Relaxed structures from a DFT study of these cases:
- Mg in place of one Si atom in the top plane of the Si-terminated NiSi2(111) surface
- Mg in place of one Si atom 1.4 Å below the Si-terminated NiSi2(111) surface
- Mg in place of one Si atom 3.0 Å below the Si-terminated NiSi2(111) surface
- Mg in place of one Si atom 4.6 Å below the Si-terminated NiSi2(111) surface

They can include metastable forms, forms that only their symmetry keeps from distorting, and reference structures, such as a clean host or a free molecule. Many lattices were held, and may come from another functional. Learned potentials proposed many of the starting structures, and made any amorphous part.

A slab (1 Mg, 16 Ni and 31 Si atoms), relaxed in rev-vdW-DF2 with the first 16 atoms held:
48
Lattice="7.6835 0 0 -3.8417 6.6541 0 0 0 24.5" pbc="T T F"
Si 0 2.218 5.5
Si 3.842 2.218 5.5
Si -1.921 5.545 5.5
Si 1.921 5.545 5.5
Ni 1.921 1.109 6.284
Ni 5.763 1.109 6.284
Ni 0 4.436 6.284
Ni 3.842 4.436 6.284
Si 0 0 7.068
Si 3.842 0 7.068
Si -1.921 3.327 7.068
Si 1.921 3.327 7.068
Si 1.921 1.109 8.637
Si 5.763 1.109 8.637
Si 0 4.436 8.637
Si 3.842 4.436 8.637
Ni 0 0 9.423
Ni -1.918 3.329 9.416
Ni 1.918 3.329 9.417
Ni 0 6.651 9.416
Si 0 2.218 10.229
Si 3.842 2.218 10.212
Si -1.921 5.545 10.229
Si 1.921 5.545 10.229
Si 0 0 11.796
Si -1.914 3.331 11.786
Si 1.913 3.331 11.786
Si 0 6.646 11.786
Ni 3.841 2.218 12.542
Ni 0 2.221 12.58
Ni -1.919 5.544 12.58
Ni 1.919 5.544 12.58
Si 1.918 1.108 13.364
Si 5.765 1.107 13.364
Si 0 4.436 13.378
Si 3.841 4.44 13.363
Si 3.841 2.218 14.903
Si 0 2.197 14.993
Si -1.939 5.556 14.993
Si 1.939 5.556 14.993
Ni 1.976 1.141 15.656
Ni 5.707 1.141 15.655
Ni 0 4.436 15.662
Ni 3.842 4.372 15.655
Si -1.912 3.332 16.4
Si 1.912 3.332 16.401
Si 0 6.644 16.401
Mg 0 0 16.819

A slab (1 Mg, 16 Ni and 31 Si atoms), relaxed in rev-vdW-DF2 with the first 16 atoms held:
48
Lattice="7.6835 0 0 -3.8417 6.6541 0 0 0 24.5" pbc="T T F"
Si 0 2.218 5.5
Si 3.842 2.218 5.5
Si -1.921 5.545 5.5
Si 1.921 5.545 5.5
Ni 1.921 1.109 6.284
Ni 5.763 1.109 6.284
Ni 0 4.436 6.284
Ni 3.842 4.436 6.284
Si 0 0 7.068
Si 3.842 0 7.068
Si -1.921 3.327 7.068
Si 1.921 3.327 7.068
Si 1.921 1.109 8.637
Si 5.763 1.109 8.637
Si 0 4.436 8.637
Si 3.842 4.436 8.637
Ni 0.01 0.006 9.41
Ni 3.832 0.006 9.41
Ni -1.921 3.327 9.441
Ni 1.921 3.316 9.41
Si 0.002 2.217 10.247
Si 3.84 2.217 10.248
Si -1.921 5.547 10.248
Si 1.921 5.545 10.178
Si 0.002 0.001 11.786
Si 3.839 0.001 11.787
Si -1.921 3.327 11.824
Si 1.921 3.324 11.787
Ni 1.921 5.545 12.458
Ni 0 2.217 12.601
Ni 3.841 2.217 12.601
Ni -1.921 5.546 12.601
Si 1.921 1.109 13.392
Si 5.763 1.099 13.398
Si 0.008 4.44 13.398
Si 3.834 4.44 13.398
Si -0.001 2.219 14.994
Si 3.843 2.219 14.994
Si -1.921 5.543 14.994
Mg 1.921 5.545 14.954
Ni 1.921 1.109 15.723
Ni 5.763 1.187 15.765
Ni -0.068 4.397 15.765
Ni 3.91 4.397 15.765
Si 0.021 0.012 16.412
Si 3.821 0.012 16.412
Si 1.921 3.303 16.412
Si -1.921 3.327 16.532

A slab (1 Mg, 16 Ni and 31 Si atoms), relaxed in rev-vdW-DF2 with the first 16 atoms held:
48
Lattice="7.6835 0 0 -3.8417 6.6541 0 0 0 24.5" pbc="T T F"
Si 0 2.218 5.5
Si 3.842 2.218 5.5
Si -1.921 5.545 5.5
Si 1.921 5.545 5.5
Ni 1.921 1.109 6.284
Ni 5.763 1.109 6.284
Ni 0 4.436 6.284
Ni 3.842 4.436 6.284
Si 0 0 7.068
Si 3.842 0 7.068
Si -1.921 3.327 7.068
Si 1.921 3.327 7.068
Si 1.921 1.109 8.637
Si 5.763 1.109 8.637
Si 0 4.436 8.637
Si 3.842 4.436 8.637
Ni 0 0 9.375
Ni 3.842 0.008 9.429
Ni 1.928 3.323 9.429
Ni 5.756 3.323 9.429
Si 0 2.212 10.229
Si -1.926 5.548 10.229
Si 1.927 5.548 10.229
Si 3.842 2.218 10.26
Si 0 0 11.721
Si -1.914 3.331 11.808
Si 1.914 3.331 11.808
Si 0 6.646 11.808
Ni 0 2.129 12.549
Ni -1.998 5.589 12.549
Ni 1.998 5.589 12.549
Ni 3.842 2.218 12.599
Si 1.914 1.105 13.368
Si 5.77 1.105 13.368
Mg 0 4.436 13.418
Si 3.842 4.444 13.368
Si 0 2.207 14.964
Si 3.842 2.218 14.97
Si -1.93 5.551 14.964
Si 1.931 5.551 14.964
Ni 1.925 1.111 15.695
Ni 5.759 1.111 15.695
Ni 3.842 4.432 15.695
Ni 0 4.436 15.866
Si 0 0 16.421
Si 3.842 0.005 16.426
Si 1.926 3.324 16.426
Si 5.758 3.324 16.426

A slab (1 Mg, 16 Ni and 31 Si atoms), relaxed in rev-vdW-DF2 with the first 16 atoms held:
48
Lattice="7.6835 0 0 -3.8417 6.6541 0 0 0 24.5" pbc="T T F"
Si 0 2.218 5.5
Si 3.842 2.218 5.5
Si -1.921 5.545 5.5
Si 1.921 5.545 5.5
Ni 1.921 1.109 6.284
Ni 5.763 1.109 6.284
Ni 0 4.436 6.284
Ni 3.842 4.436 6.284
Si 0 0 7.068
Si 3.842 0 7.068
Si -1.921 3.327 7.068
Si 1.921 3.327 7.068
Si 1.921 1.109 8.637
Si 5.763 1.109 8.637
Si 0 4.436 8.637
Si 3.842 4.436 8.637
Ni 0 0 9.345
Ni -1.918 3.329 9.421
Ni 1.918 3.329 9.421
Ni 0 6.651 9.421
Si 0 2.219 10.249
Si 3.842 2.218 10.237
Si -1.92 5.545 10.249
Si 1.92 5.545 10.248
Mg 0 0 11.809
Si -1.915 3.331 11.798
Si 1.915 3.331 11.798
Si 0 6.648 11.798
Ni 3.841 2.218 12.583
Ni 0 2.315 12.64
Ni -1.837 5.497 12.64
Ni 1.837 5.497 12.64
Si 1.919 1.109 13.358
Si 5.763 1.109 13.358
Si 3.841 4.438 13.358
Si 0 4.436 13.485
Si 3.842 2.219 14.942
Si 0 2.239 14.989
Si -1.903 5.535 14.989
Si 1.903 5.535 14.989
Ni 1.929 1.114 15.686
Ni 5.755 1.114 15.686
Ni 3.842 4.427 15.686
Ni 0 4.437 15.82
Si 0 0.001 16.388
Si 3.842 0.021 16.446
Si 1.939 3.317 16.446
Si 5.745 3.317 16.446
